Relaxed structures from a DFT study of interstitial H near the interface of pseudomorphic Al0.25Ga0.75N on GaN(0001)

They can include metastable forms and reference structures, such as a clean host or a free molecule. Learned potentials proposed many of the starting structures, and made any amorphous part.

A periodic cell (Al20Ga140HN160, charge -1), relaxed in r2SCAN:
321
Lattice="12.7344 0 0 0 11.0283 0 0 0 25.7721" pbc="T T T"
N 0 1.839 0.699
N 3.185 1.834 0.656
N 6.367 1.839 0.708
N 9.55 1.834 0.656
N 1.593 4.594 0.697
N 4.781 4.598 0.701
N 7.953 4.598 0.702
N 11.142 4.594 0.697
N 0 7.357 0.653
N 3.186 7.356 0.702
N 6.367 7.351 0.665
N 9.548 7.356 0.702
N 1.598 10.113 0.703
N 4.774 10.106 0.71
N 7.961 10.106 0.71
N 11.136 10.113 0.703
Ga 1.595 0.926 1.342
Ga 4.77 0.92 1.34
Ga 7.965 0.92 1.34
Ga 11.139 0.926 1.342
Ga 0 3.676 1.339
Ga 3.189 3.667 1.325
Ga 6.367 3.677 1.35
Ga 9.545 3.667 1.325
Ga 1.587 6.438 1.329
Ga 4.778 6.438 1.344
Ga 7.956 6.438 1.344
Ga 11.147 6.438 1.329
Ga 0 9.194 1.327
Ga 6.367 9.182 1.343
Ga 3.182 9.188 1.356
Ga 9.553 9.188 1.356
N 1.591 0.931 3.292
N 4.775 0.913 3.291
N 7.959 0.913 3.291
N 11.143 0.931 3.292
N 0 3.68 3.275
N 3.2 3.665 3.264
N 6.367 3.673 3.296
N 9.534 3.665 3.264
N 1.589 6.436 3.27
N 4.772 6.436 3.296
N 7.962 6.436 3.296
N 11.145 6.436 3.27
N 0 9.212 3.266
N 3.179 9.187 3.304
N 6.367 9.184 3.294
N 9.555 9.187 3.304
Ga 3.186 1.84 3.935
Ga 6.367 1.833 3.934
Ga 9.548 1.84 3.935
Ga 1.606 4.59 3.902
Ga 4.774 4.594 3.932
Ga 7.96 4.594 3.932
Ga 11.128 4.59 3.902
Ga 6.367 7.347 3.943
Ga 0 7.372 3.907
Ga 1.588 10.12 3.935
Ga 4.773 10.102 3.938
Ga 7.961 10.102 3.938
Ga 11.146 10.12 3.935
Ga 0 1.86 3.955
Ga 3.167 7.344 3.957
Ga 9.567 7.344 3.956
N 1.667 4.556 5.814
N 11.067 4.556 5.814
N 0 7.443 5.818
N 3.198 1.827 5.886
N 6.367 1.83 5.888
N 9.536 1.827 5.886
N 0 1.886 5.905
N 4.79 4.595 5.884
N 7.944 4.595 5.884
N 3.149 7.334 5.905
N 6.367 7.344 5.894
N 9.585 7.334 5.905
N 1.598 10.138 5.887
N 4.774 10.095 5.891
N 7.96 10.096 5.891
N 11.136 10.138 5.887
Ga 1.582 0.948 6.524
Ga 4.776 0.906 6.523
Ga 7.958 0.906 6.523
Ga 11.152 0.948 6.524
Ga 3.202 3.668 6.509
Ga 6.367 3.674 6.524
Ga 9.533 3.668 6.509
Ga 4.755 6.434 6.523
Ga 7.979 6.434 6.523
Ga 0 9.221 6.509
Ga 3.168 9.174 6.523
Ga 6.367 9.18 6.525
Ga 9.566 9.174 6.523
Ga 0 3.805 6.556
Ga 1.484 6.374 6.556
Ga 11.249 6.374 6.555
H 0 5.515 7.184
N 1.595 0.912 8.485
N 4.777 0.923 8.481
N 7.957 0.923 8.481
N 11.139 0.912 8.485
N 0 3.629 8.54
N 3.182 3.678 8.475
N 6.367 3.678 8.484
N 9.553 3.678 8.475
N 4.782 6.434 8.483
N 7.952 6.434 8.483
N 1.633 6.458 8.537
N 11.101 6.458 8.536
N 0 9.188 8.475
N 3.191 9.196 8.486
N 6.367 9.192 8.484
N 9.543 9.196 8.486
Ga 0 1.815 9.131
Ga 3.18 1.842 9.109
Ga 6.367 1.841 9.112
Ga 9.555 1.842 9.109
Ga 1.583 4.602 9.116
Ga 4.77 4.598 9.111
Ga 7.964 4.598 9.111
Ga 11.151 4.602 9.116
Ga 0 7.342 9.113
Ga 3.203 7.362 9.13
Ga 6.367 7.351 9.111
Ga 9.532 7.362 9.13
Ga 1.592 10.104 9.11
Ga 4.777 10.115 9.114
Ga 7.957 10.115 9.114
Ga 11.142 10.103 9.11
N 0 1.822 11.095
N 3.184 1.839 11.069
N 6.367 1.838 11.074
N 9.551 1.839 11.069
N 1.597 4.596 11.084
N 4.773 4.598 11.075
N 7.961 4.598 11.075
N 11.138 4.596 11.084
N 0 7.355 11.079
N 3.195 7.356 11.094
N 6.367 7.354 11.071
N 9.539 7.356 11.094
N 1.592 10.108 11.075
N 4.779 10.114 11.076
N 7.955 10.114 11.076
N 11.143 10.108 11.075
Ga 1.596 0.916 11.712
Ga 4.774 0.923 11.707
Ga 7.96 0.923 11.707
Ga 11.139 0.916 11.712
Ga 0 3.672 11.693
Ga 3.183 3.675 11.708
Ga 6.367 3.679 11.695
Ga 9.551 3.675 11.708
Ga 1.593 6.437 11.704
Ga 4.78 6.435 11.714
Ga 7.954 6.435 11.714
Ga 11.141 6.437 11.704
Ga 0 9.188 11.708
Ga 3.186 9.194 11.702
Ga 6.367 9.19 11.708
Ga 9.548 9.194 11.702
N 0 3.676 13.649
N 6.367 3.677 13.647
N 1.625 0.937 13.677
N 4.745 0.938 13.672
N 7.989 0.939 13.672
N 11.109 0.937 13.677
N 3.185 3.64 13.674
N 9.549 3.64 13.674
N 1.562 6.453 13.673
N 4.809 6.451 13.678
N 7.926 6.451 13.678
N 11.172 6.453 13.673
N 0 9.157 13.675
N 3.184 9.194 13.654
N 6.367 9.155 13.673
N 9.55 9.194 13.654
Ga 0 1.839 14.281
Al 3.185 1.839 14.273
Ga 6.367 1.84 14.283
Al 9.55 1.839 14.273
Ga 1.591 4.596 14.28
Ga 4.776 4.595 14.285
Ga 7.958 4.595 14.285
Ga 11.143 4.596 14.28
Al 0 7.353 14.269
Ga 3.184 7.353 14.283
Al 6.367 7.353 14.275
Ga 9.551 7.353 14.283
Ga 1.592 10.11 14.286
Ga 4.776 10.111 14.285
Ga 7.958 10.111 14.285
Ga 11.142 10.11 14.286
N 3.185 1.839 16.169
N 9.55 1.839 16.169
N 0 1.874 16.242
N 6.367 1.875 16.242
N 1.561 4.578 16.242
N 4.807 4.578 16.244
N 7.927 4.578 16.244
N 11.173 4.578 16.242
N 0 7.353 16.167
N 3.184 7.389 16.243
N 6.367 7.354 16.17
N 9.55 7.389 16.243
N 1.623 10.092 16.245
N 4.745 10.093 16.244
N 7.989 10.093 16.244
N 11.111 10.092 16.245
Ga 1.598 0.924 16.843
Ga 4.77 0.924 16.845
Ga 7.965 0.924 16.845
Ga 11.137 0.923 16.843
Al 0 3.677 16.838
Ga 3.183 3.67 16.843
Al 6.367 3.677 16.841
Ga 9.551 3.67 16.843
Ga 1.586 6.437 16.842
Ga 4.781 6.438 16.844
Ga 7.953 6.438 16.844
Ga 11.149 6.438 16.842
Ga 0 9.184 16.844
Al 3.184 9.191 16.84
Ga 6.367 9.185 16.845
Al 9.55 9.191 16.84
N 0 3.677 18.73
N 6.367 3.677 18.733
N 3.184 9.191 18.732
N 9.55 9.191 18.732
N 1.625 0.939 18.801
N 4.743 0.939 18.802
N 7.992 0.939 18.802
N 11.109 0.939 18.801
N 3.184 3.639 18.801
N 9.55 3.639 18.801
N 1.559 6.453 18.8
N 4.809 6.453 18.801
N 7.926 6.453 18.801
N 11.176 6.454 18.8
N 0 9.153 18.801
N 6.367 9.153 18.802
Ga 0 1.846 19.404
Al 3.184 1.839 19.404
Ga 6.367 1.845 19.407
Al 9.55 1.839 19.404
Ga 1.586 4.593 19.404
Ga 4.781 4.593 19.406
Ga 7.953 4.593 19.406
Ga 11.148 4.593 19.404
Al 0 7.353 19.404
Ga 3.184 7.36 19.405
Al 6.367 7.353 19.405
Ga 9.551 7.36 19.405
Ga 1.598 10.107 19.405
Ga 4.77 10.107 19.407
Ga 7.964 10.107 19.407
Ga 11.137 10.107 19.405
N 3.185 1.839 21.291
N 9.55 1.839 21.291
N 0 7.354 21.291
N 6.367 7.354 21.292
N 0 1.877 21.36
N 6.367 1.877 21.362
N 1.559 4.577 21.36
N 4.809 4.577 21.362
N 7.926 4.577 21.362
N 11.175 4.577 21.36
N 3.184 7.391 21.361
N 9.55 7.391 21.361
N 1.625 10.091 21.361
N 4.743 10.091 21.363
N 7.991 10.091 21.363
N 11.109 10.091 21.361
Ga 1.599 0.924 21.967
Ga 4.769 0.923 21.97
Ga 7.965 0.923 21.97
Ga 11.136 0.924 21.966
Al 0 3.677 21.966
Ga 3.184 3.669 21.968
Al 6.367 3.676 21.969
Ga 9.55 3.669 21.968
Ga 1.586 6.438 21.967
Ga 4.782 6.438 21.968
Ga 7.952 6.438 21.968
Ga 11.149 6.438 21.967
Ga 0 9.184 21.968
Al 3.184 9.191 21.969
Ga 6.367 9.183 21.971
Al 9.55 9.191 21.969
N 1.627 0.94 23.918
N 4.742 0.938 23.922
N 7.993 0.938 23.922
N 11.107 0.94 23.918
N 3.185 3.636 23.92
N 9.549 3.636 23.92
N 0 3.676 23.855
N 6.367 3.675 23.858
N 1.558 6.455 23.919
N 4.811 6.455 23.921
N 7.923 6.455 23.921
N 11.177 6.455 23.919
N 6.367 9.15 23.925
N 0 9.153 23.921
N 3.185 9.191 23.858
N 9.55 9.191 23.858
Ga 0 1.842 24.527
Al 3.184 1.837 24.536
Ga 6.367 1.843 24.532
Al 9.55 1.837 24.536
Ga 1.588 4.594 24.525
Ga 4.781 4.595 24.528
Ga 7.953 4.595 24.528
Ga 11.146 4.594 24.525
Al 0 7.354 24.534
Ga 3.185 7.358 24.529
Al 6.367 7.352 24.542
Ga 9.55 7.358 24.529
Ga 1.598 10.11 24.529
Ga 4.771 10.106 24.534
Ga 7.963 10.106 24.534
Ga 11.136 10.109 24.529

A periodic cell (Al20Ga140HN160, charge -1), relaxed in r2SCAN:
321
Lattice="12.7344 0 0 0 11.0283 0 0 0 25.7721" pbc="T T T"
N 3.18 1.839 0.645
N 6.359 1.841 0.716
N 9.553 1.839 0.67
N 12.733 1.841 0.69
N 1.587 4.593 0.689
N 4.791 4.605 0.684
N 7.955 4.6 0.709
N 11.125 4.606 0.685
N 0 7.344 0.666
N 3.178 7.346 0.712
N 6.366 7.362 0.666
N 9.547 7.364 0.711
N 1.591 10.087 0.686
N 4.767 10.115 0.716
N 7.958 10.116 0.715
N 11.143 10.115 0.716
Ga 1.595 0.905 1.312
Ga 7.961 0.93 1.348
Ga 3.194 3.678 1.31
Ga 9.548 3.674 1.339
Ga 12.718 3.685 1.322
Ga 4.78 6.437 1.339
Ga 7.951 6.443 1.341
Ga 11.143 6.438 1.339
Ga 0 9.177 1.342
Ga 6.361 9.194 1.345
Ga 4.75 0.933 1.365
Ga 11.151 0.933 1.364
Ga 6.364 3.68 1.351
Ga 1.583 6.417 1.362
Ga 3.178 9.183 1.354
Ga 9.551 9.2 1.357
N 1.591 0.831 3.224
N 3.255 3.717 3.222
N 12.657 3.719 3.232
N 4.736 0.941 3.314
N 7.958 0.931 3.301
N 11.172 0.941 3.314
N 6.379 3.68 3.3
N 9.533 3.678 3.292
N 1.587 6.389 3.313
N 4.789 6.448 3.292
N 7.954 6.445 3.296
N 11.127 6.448 3.292
N 3.187 9.165 3.303
N 6.362 9.205 3.299
N 9.549 9.207 3.306
N 12.724 9.163 3.295
Ga 6.344 1.839 3.932
Ga 9.568 1.84 3.935
Ga 4.789 4.607 3.917
Ga 7.957 4.6 3.932
Ga 11.12 4.607 3.918
Ga 0.006 7.326 3.936
Ga 3.172 7.325 3.933
Ga 6.364 7.368 3.935
Ga 9.548 7.367 3.932
Ga 1.588 10.083 3.917
Ga 4.758 10.129 3.932
Ga 7.955 10.123 3.934
Ga 11.156 10.129 3.932
Ga 0.105 1.899 3.965
Ga 3.072 1.9 3.968
Ga 1.59 4.471 3.964
H 1.59 2.756 4.595
N 3.222 1.816 5.949
N 6.371 1.84 5.893
N 9.541 1.84 5.894
N 12.69 1.816 5.947
N 1.589 4.645 5.947
N 4.77 4.596 5.884
N 7.956 4.597 5.891
N 11.141 4.596 5.885
N 3.185 7.362 5.894
N 6.366 7.351 5.893
N 9.546 7.351 5.891
N 12.727 7.363 5.896
N 1.589 10.114 5.885
N 4.781 10.106 5.893
N 7.956 10.111 5.894
N 11.132 10.106 5.893
Ga 1.589 0.932 6.524
Ga 4.792 0.91 6.54
Ga 7.956 0.923 6.522
Ga 11.121 0.911 6.54
Ga 0.006 3.673 6.525
Ga 3.171 3.673 6.525
Ga 6.36 3.677 6.52
Ga 9.552 3.677 6.52
Ga 4.768 6.432 6.52
Ga 7.956 6.432 6.521
Ga 11.143 6.432 6.52
Ga 1.589 6.458 6.54
Ga 3.182 9.2 6.519
Ga 6.365 9.188 6.523
Ga 9.547 9.188 6.522
Ga 12.73 9.2 6.519
N 1.588 0.919 8.492
N 4.784 0.915 8.502
N 7.956 0.92 8.485
N 11.128 0.915 8.502
N 3.183 3.68 8.492
N 6.364 3.678 8.485
N 9.547 3.678 8.483
N 12.729 3.68 8.494
N 1.589 6.449 8.502
N 4.772 6.435 8.482
N 7.956 6.433 8.482
N 11.139 6.435 8.483
N 3.182 9.195 8.486
N 6.366 9.189 8.484
N 9.546 9.189 8.486
N 12.729 9.196 8.483
Ga 3.184 1.838 9.108
Ga 6.368 1.839 9.12
Ga 9.544 1.84 9.118
Ga 12.728 1.837 9.111
Ga 1.59 4.602 9.111
Ga 4.771 4.598 9.115
Ga 7.957 4.596 9.112
Ga 11.139 4.598 9.115
Ga 3.183 7.358 9.119
Ga 6.364 7.352 9.111
Ga 9.547 7.351 9.113
Ga 12.729 7.359 9.116
Ga 1.588 10.113 9.115
Ga 4.776 10.109 9.12
Ga 7.955 10.111 9.114
Ga 11.138 10.109 9.12
N 3.182 1.839 11.071
N 6.367 1.839 11.08
N 9.546 1.841 11.075
N 12.73 1.837 11.076
N 1.591 4.599 11.076
N 4.772 4.599 11.077
N 7.958 4.599 11.074
N 11.136 4.599 11.077
N 3.183 7.353 11.079
N 6.365 7.354 11.069
N 9.547 7.351 11.075
N 12.729 7.356 11.074
N 1.586 10.111 11.078
N 4.776 10.11 11.08
N 7.954 10.113 11.076
N 11.141 10.11 11.08
Ga 1.59 0.923 11.706
Ga 4.771 0.922 11.708
Ga 7.957 0.922 11.712
Ga 11.138 0.922 11.708
Ga 3.18 3.676 11.706
Ga 6.364 3.679 11.699
Ga 9.547 3.677 11.71
Ga 12.731 3.678 11.695
Ga 1.587 6.436 11.707
Ga 4.775 6.436 11.71
Ga 7.954 6.435 11.708
Ga 11.14 6.436 11.71
Ga 3.18 9.193 11.701
Ga 6.365 9.189 11.71
Ga 9.547 9.191 11.699
Ga 12.731 9.191 11.712
N 6.364 3.679 13.649
N 12.731 3.678 13.646
N 9.547 9.192 13.649
N 1.62 0.939 13.671
N 4.742 0.939 13.672
N 7.987 0.938 13.674
N 11.108 0.939 13.672
N 3.181 3.642 13.67
N 9.547 3.643 13.673
N 1.558 6.454 13.671
N 4.804 6.453 13.672
N 7.925 6.453 13.671
N 11.17 6.453 13.672
N 3.18 9.193 13.65
N 6.365 9.156 13.672
N 12.731 9.157 13.674
Al 3.181 1.84 14.271
Ga 6.364 1.84 14.285
Al 9.548 1.84 14.272
Ga 12.731 1.841 14.283
Ga 1.588 4.597 14.282
Ga 4.772 4.597 14.284
Ga 7.956 4.597 14.286
Ga 11.14 4.597 14.284
Ga 3.18 7.354 14.284
Al 6.364 7.354 14.273
Ga 9.547 7.354 14.285
Al 12.731 7.354 14.272
Ga 1.589 10.112 14.285
Ga 4.772 10.111 14.284
Ga 7.956 10.111 14.286
Ga 11.139 10.111 14.285
N 3.181 1.84 16.165
N 9.548 1.84 16.166
N 6.364 1.876 16.242
N 12.731 1.876 16.241
N 1.558 4.579 16.24
N 4.803 4.579 16.241
N 7.925 4.58 16.242
N 11.17 4.579 16.241
N 3.181 7.39 16.241
N 6.365 7.354 16.167
N 9.547 7.39 16.242
N 12.731 7.354 16.166
N 1.62 10.094 16.242
N 4.742 10.093 16.242
N 7.987 10.093 16.242
N 11.108 10.093 16.242
Ga 1.595 0.925 16.844
Ga 4.766 0.925 16.845
Ga 7.962 0.924 16.845
Ga 11.133 0.925 16.845
Ga 3.18 3.671 16.844
Al 6.364 3.678 16.841
Ga 9.548 3.671 16.845
Al 12.731 3.678 16.84
Ga 1.583 6.438 16.844
Ga 4.779 6.439 16.845
Ga 7.95 6.439 16.846
Ga 11.145 6.439 16.845
Al 3.18 9.193 16.84
Ga 6.364 9.185 16.846
Al 9.547 9.192 16.842
Ga 12.731 9.185 16.845
N 6.364 3.678 18.731
N 12.731 3.678 18.73
N 3.181 9.193 18.73
N 9.547 9.193 18.732
N 1.622 0.94 18.8
N 4.74 0.94 18.8
N 7.989 0.94 18.8
N 11.106 0.94 18.8
N 3.181 3.64 18.799
N 9.547 3.64 18.8
N 1.555 6.455 18.798
N 4.806 6.455 18.8
N 7.923 6.455 18.801
N 11.172 6.455 18.8
N 6.365 9.155 18.801
N 12.731 9.154 18.799
Al 3.181 1.84 19.404
Ga 6.365 1.847 19.407
Al 9.547 1.84 19.406
Ga 12.731 1.847 19.406
Ga 1.583 4.594 19.405
Ga 4.779 4.594 19.407
Ga 7.95 4.594 19.408
Ga 11.145 4.594 19.407
Ga 3.181 7.361 19.406
Al 6.365 7.355 19.407
Ga 9.547 7.362 19.409
Al 12.731 7.354 19.404
Ga 1.594 10.107 19.407
Ga 4.767 10.108 19.407
Ga 7.962 10.109 19.41
Ga 11.133 10.108 19.408
N 3.182 1.839 21.289
N 9.546 1.839 21.291
N 6.365 7.356 21.293
N 12.731 7.354 21.288
N 6.365 1.878 21.361
N 12.73 1.878 21.359
N 1.556 4.579 21.358
N 4.807 4.579 21.36
N 7.923 4.58 21.361
N 11.171 4.579 21.36
N 3.181 7.392 21.358
N 9.547 7.394 21.363
N 1.622 10.09 21.361
N 4.74 10.092 21.361
N 7.989 10.094 21.365
N 11.105 10.092 21.361
Ga 1.595 0.924 21.967
Ga 4.767 0.924 21.97
Ga 7.963 0.926 21.976
Ga 11.131 0.924 21.971
Ga 3.181 3.671 21.967
Al 6.366 3.677 21.97
Ga 9.546 3.669 21.97
Al 12.73 3.678 21.967
Ga 1.582 6.44 21.968
Ga 4.779 6.442 21.97
Ga 7.949 6.44 21.973
Ga 11.146 6.441 21.97
Al 3.182 9.191 21.97
Ga 6.364 9.186 21.975
Al 9.547 9.194 21.975
Ga 12.729 9.183 21.971
N 1.624 0.937 23.915
N 4.74 0.94 23.919
N 7.99 0.943 23.928
N 11.102 0.94 23.92
N 3.183 3.639 23.914
N 9.544 3.635 23.919
N 6.368 3.675 23.856
N 12.728 3.679 23.852
N 1.554 6.457 23.917
N 4.809 6.46 23.919
N 7.921 6.457 23.925
N 11.173 6.46 23.919
N 12.727 9.148 23.92
N 3.185 9.188 23.857
N 6.364 9.155 23.927
N 9.547 9.196 23.864
Al 3.182 1.839 24.532
Ga 6.361 1.844 24.54
Al 9.55 1.84 24.547
Ga 12.73 1.844 24.525
Ga 1.585 4.596 24.524
Ga 4.782 4.598 24.52
Ga 7.952 4.595 24.534
Ga 11.138 4.598 24.521
Ga 3.179 7.356 24.537
Al 6.364 7.357 24.543
Ga 9.548 7.362 24.536
Al 12.733 7.351 24.544
Ga 1.593 10.1 24.522
Ga 4.766 10.112 24.54
Ga 7.96 10.112 24.539
Ga 11.137 10.112 24.54

A periodic cell (Al20Ga140HN160, charge -1), relaxed in r2SCAN:
321
Lattice="12.7344 0 0 0 11.0283 0 0 0 25.7721" pbc="T T T"
N 9.553 1.839 0.647
N 0.001 1.841 0.692
N 3.181 1.839 0.672
N 6.374 1.841 0.718
N 1.609 4.606 0.687
N 4.779 4.6 0.711
N 7.942 4.606 0.686
N 11.146 4.593 0.69
N 0 7.345 0.668
N 9.556 7.346 0.714
N 3.187 7.364 0.713
N 6.368 7.362 0.667
N 1.591 10.115 0.718
N 4.776 10.116 0.717
N 7.967 10.115 0.718
N 11.143 10.087 0.688
Ga 4.772 0.93 1.35
Ga 11.139 0.905 1.314
Ga 0.015 3.685 1.324
Ga 3.186 3.674 1.341
Ga 9.539 3.679 1.312
Ga 1.591 6.438 1.341
Ga 4.783 6.443 1.343
Ga 7.954 6.438 1.341
Ga 0 9.177 1.344
Ga 6.372 9.194 1.347
Ga 1.583 0.933 1.366
Ga 7.983 0.933 1.367
Ga 6.369 3.68 1.353
Ga 11.15 6.417 1.364
Ga 3.183 9.2 1.359
Ga 9.555 9.184 1.356
N 11.143 0.832 3.226
N 0.076 3.719 3.233
N 9.479 3.717 3.225
N 1.562 0.941 3.315
N 4.776 0.932 3.303
N 7.998 0.942 3.316
N 3.201 3.678 3.294
N 6.355 3.68 3.302
N 1.607 6.448 3.294
N 4.779 6.445 3.298
N 7.945 6.448 3.294
N 11.146 6.39 3.314
N 0.009 9.163 3.297
N 3.184 9.207 3.308
N 6.371 9.205 3.301
N 9.546 9.165 3.304
Ga 3.166 1.84 3.937
Ga 6.39 1.839 3.934
Ga 1.613 4.607 3.919
Ga 4.777 4.6 3.934
Ga 7.944 4.607 3.919
Ga 9.562 7.326 3.934
Ga 12.728 7.327 3.938
Ga 3.186 7.367 3.934
Ga 6.369 7.368 3.937
Ga 1.578 10.129 3.934
Ga 4.779 10.124 3.936
Ga 7.976 10.13 3.934
Ga 11.146 10.083 3.918
Ga 9.662 1.901 3.97
Ga 12.63 1.899 3.966
Ga 11.144 4.471 3.966
H 11.143 2.757 4.597
N 0.044 1.816 5.948
N 3.193 1.84 5.896
N 6.362 1.84 5.895
N 1.593 4.597 5.886
N 4.777 4.597 5.893
N 7.963 4.596 5.886
N 11.145 4.646 5.949
N 0.006 7.363 5.898
N 3.188 7.351 5.893
N 6.368 7.352 5.894
N 9.549 7.363 5.896
N 1.602 10.107 5.895
N 4.778 10.111 5.895
N 7.953 10.106 5.895
N 11.145 10.115 5.886
N 9.511 1.816 5.951
Ga 1.613 0.911 6.541
Ga 4.778 0.923 6.524
Ga 7.941 0.91 6.542
Ga 11.145 0.932 6.526
Ga 3.182 3.678 6.522
Ga 6.374 3.677 6.522
Ga 9.563 3.673 6.527
Ga 12.727 3.673 6.526
Ga 1.591 6.432 6.522
Ga 4.777 6.432 6.523
Ga 7.965 6.432 6.522
Ga 11.144 6.459 6.541
Ga 0.004 9.2 6.521
Ga 3.186 9.188 6.524
Ga 6.369 9.188 6.524
Ga 9.552 9.2 6.521
N 1.605 0.915 8.504
N 4.778 0.92 8.486
N 7.949 0.915 8.504
N 11.145 0.919 8.494
N 0.004 3.68 8.496
N 3.186 3.678 8.484
N 6.369 3.678 8.487
N 9.55 3.68 8.494
N 1.594 6.436 8.485
N 4.777 6.434 8.483
N 7.961 6.435 8.484
N 11.144 6.449 8.504
N 0.004 9.196 8.485
N 3.187 9.19 8.488
N 6.367 9.19 8.486
N 9.551 9.196 8.487
Ga 0.005 1.837 9.113
Ga 3.189 1.841 9.12
Ga 6.366 1.839 9.122
Ga 9.55 1.838 9.11
Ga 1.595 4.598 9.117
Ga 4.776 4.596 9.114
Ga 7.963 4.598 9.117
Ga 11.144 4.603 9.112
Ga 0.005 7.36 9.118
Ga 3.186 7.351 9.115
Ga 6.369 7.352 9.113
Ga 9.55 7.358 9.12
Ga 1.595 10.109 9.122
Ga 4.779 10.112 9.116
Ga 7.957 10.109 9.122
Ga 11.146 10.113 9.117
N 0.003 1.837 11.078
N 3.188 1.842 11.077
N 6.367 1.839 11.082
N 9.552 1.84 11.073
N 1.598 4.599 11.079
N 4.775 4.599 11.076
N 7.962 4.599 11.079
N 11.142 4.6 11.078
N 0.005 7.356 11.076
N 3.187 7.351 11.076
N 6.369 7.354 11.071
N 9.55 7.353 11.081
N 1.593 10.11 11.082
N 4.78 10.113 11.078
N 7.958 10.11 11.082
N 11.147 10.111 11.079
Ga 1.596 0.922 11.71
Ga 4.776 0.922 11.714
Ga 7.962 0.922 11.71
Ga 11.143 0.923 11.708
Ga 0.002 3.678 11.697
Ga 3.186 3.678 11.712
Ga 6.369 3.679 11.701
Ga 9.553 3.676 11.708
Ga 1.593 6.436 11.712
Ga 4.779 6.436 11.71
Ga 7.959 6.436 11.712
Ga 11.146 6.437 11.709
Ga 0.002 9.191 11.714
Ga 3.186 9.191 11.701
Ga 6.368 9.189 11.712
Ga 9.553 9.193 11.703
N 0.002 3.678 13.648
N 1.625 0.939 13.674
N 4.746 0.938 13.676
N 7.991 0.939 13.674
N 11.113 0.939 13.673
N 3.186 3.643 13.675
N 9.552 3.643 13.672
N 6.368 3.679 13.651
N 1.563 6.453 13.674
N 4.808 6.453 13.673
N 7.929 6.453 13.674
N 11.176 6.454 13.673
N 0.002 9.157 13.676
N 3.186 9.192 13.651
N 6.368 9.156 13.674
N 9.553 9.193 13.652
Ga 0.002 1.841 14.285
Al 3.186 1.84 14.274
Ga 6.369 1.84 14.287
Al 9.553 1.84 14.273
Ga 1.593 4.597 14.286
Ga 4.777 4.598 14.287
Ga 7.961 4.597 14.286
Ga 11.145 4.597 14.284
Al 0.002 7.354 14.274
Ga 3.186 7.354 14.287
Al 6.369 7.354 14.275
Ga 9.553 7.354 14.286
Ga 1.594 10.112 14.287
Ga 4.777 10.111 14.288
Ga 7.961 10.112 14.287
Ga 11.144 10.112 14.287
N 3.186 1.84 16.168
N 9.553 1.84 16.167
N 0.002 1.876 16.242
N 6.369 1.876 16.244
N 1.563 4.579 16.243
N 4.808 4.58 16.244
N 7.93 4.579 16.243
N 11.175 4.579 16.242
N 0.002 7.354 16.168
N 3.186 7.39 16.244
N 6.369 7.354 16.169
N 9.553 7.39 16.243
N 1.625 10.094 16.244
N 4.746 10.093 16.244
N 7.991 10.093 16.244
N 11.113 10.094 16.244
Ga 1.6 0.925 16.847
Ga 4.771 0.924 16.848
Ga 7.967 0.925 16.847
Ga 11.138 0.925 16.846
Al 0.002 3.678 16.842
Ga 3.185 3.671 16.847
Al 6.369 3.678 16.843
Ga 9.553 3.671 16.846
Ga 1.588 6.439 16.847
Ga 4.783 6.439 16.848
Ga 7.954 6.439 16.847
Ga 11.151 6.439 16.846
Ga 0.002 9.185 16.846
Al 3.186 9.192 16.844
Ga 6.369 9.185 16.848
Al 9.552 9.193 16.842
N 0.002 3.678 18.732
N 6.369 3.678 18.733
N 3.186 9.193 18.734
N 9.552 9.193 18.732
N 1.627 0.94 18.802
N 4.744 0.94 18.802
N 7.993 0.94 18.802
N 11.111 0.94 18.802
N 3.186 3.64 18.802
N 9.552 3.64 18.801
N 1.562 6.455 18.802
N 4.81 6.455 18.803
N 7.927 6.455 18.802
N 11.178 6.455 18.8
N 0.002 9.154 18.801
N 6.368 9.154 18.803
Ga 0.002 1.847 19.408
Al 3.186 1.84 19.408
Ga 6.369 1.846 19.41
Al 9.552 1.84 19.406
Ga 1.589 4.594 19.409
Ga 4.783 4.595 19.41
Ga 7.954 4.594 19.409
Ga 11.15 4.594 19.407
Al 0.002 7.354 19.406
Ga 3.186 7.362 19.411
Al 6.369 7.355 19.409
Ga 9.553 7.361 19.408
Ga 1.6 10.108 19.41
Ga 4.771 10.108 19.413
Ga 7.966 10.108 19.41
Ga 11.139 10.107 19.409
N 3.187 1.839 21.293
N 9.552 1.839 21.291
N 0.003 7.354 21.29
N 6.368 7.356 21.295
N 0.003 1.877 21.361
N 6.368 1.878 21.363
N 1.563 4.579 21.362
N 4.81 4.58 21.363
N 7.926 4.579 21.362
N 11.178 4.579 21.36
N 3.187 7.394 21.365
N 9.553 7.392 21.36
N 1.628 10.092 21.363
N 4.745 10.093 21.367
N 7.993 10.092 21.363
N 11.111 10.09 21.363
Ga 1.602 0.924 21.973
Ga 4.771 0.926 21.978
Ga 7.966 0.924 21.972
Ga 11.138 0.924 21.969
Al 0.003 3.678 21.969
Ga 3.187 3.669 21.972
Al 6.367 3.677 21.972
Ga 9.552 3.671 21.969
Ga 1.587 6.441 21.971
Ga 4.784 6.44 21.975
Ga 7.954 6.441 21.972
Ga 11.151 6.44 21.97
Ga 0.004 9.183 21.973
Al 3.186 9.194 21.977
Ga 6.369 9.186 21.977
Al 9.551 9.191 21.972
N 1.631 0.94 23.922
N 4.743 0.943 23.93
N 7.994 0.94 23.921
N 11.11 0.937 23.917
N 3.189 3.635 23.921
N 9.55 3.639 23.916
N 0.004 3.679 23.854
N 6.365 3.675 23.858
N 1.56 6.46 23.921
N 4.812 6.457 23.927
N 7.925 6.46 23.921
N 11.18 6.457 23.919
N 0.006 9.148 23.922
N 3.186 9.195 23.866
N 6.369 9.155 23.929
N 9.548 9.188 23.859
Ga 0.003 1.844 24.527
Al 3.184 1.839 24.549
Ga 6.372 1.844 24.542
Al 9.552 1.839 24.534
Ga 1.596 4.598 24.523
Ga 4.782 4.595 24.536
Ga 7.951 4.598 24.522
Ga 11.149 4.596 24.526
Al 0.001 7.351 24.546
Ga 3.185 7.362 24.538
Al 6.37 7.357 24.545
Ga 9.555 7.356 24.539
Ga 1.596 10.112 24.542
Ga 4.773 10.112 24.541
Ga 7.967 10.112 24.542
Ga 11.14 10.1 24.524
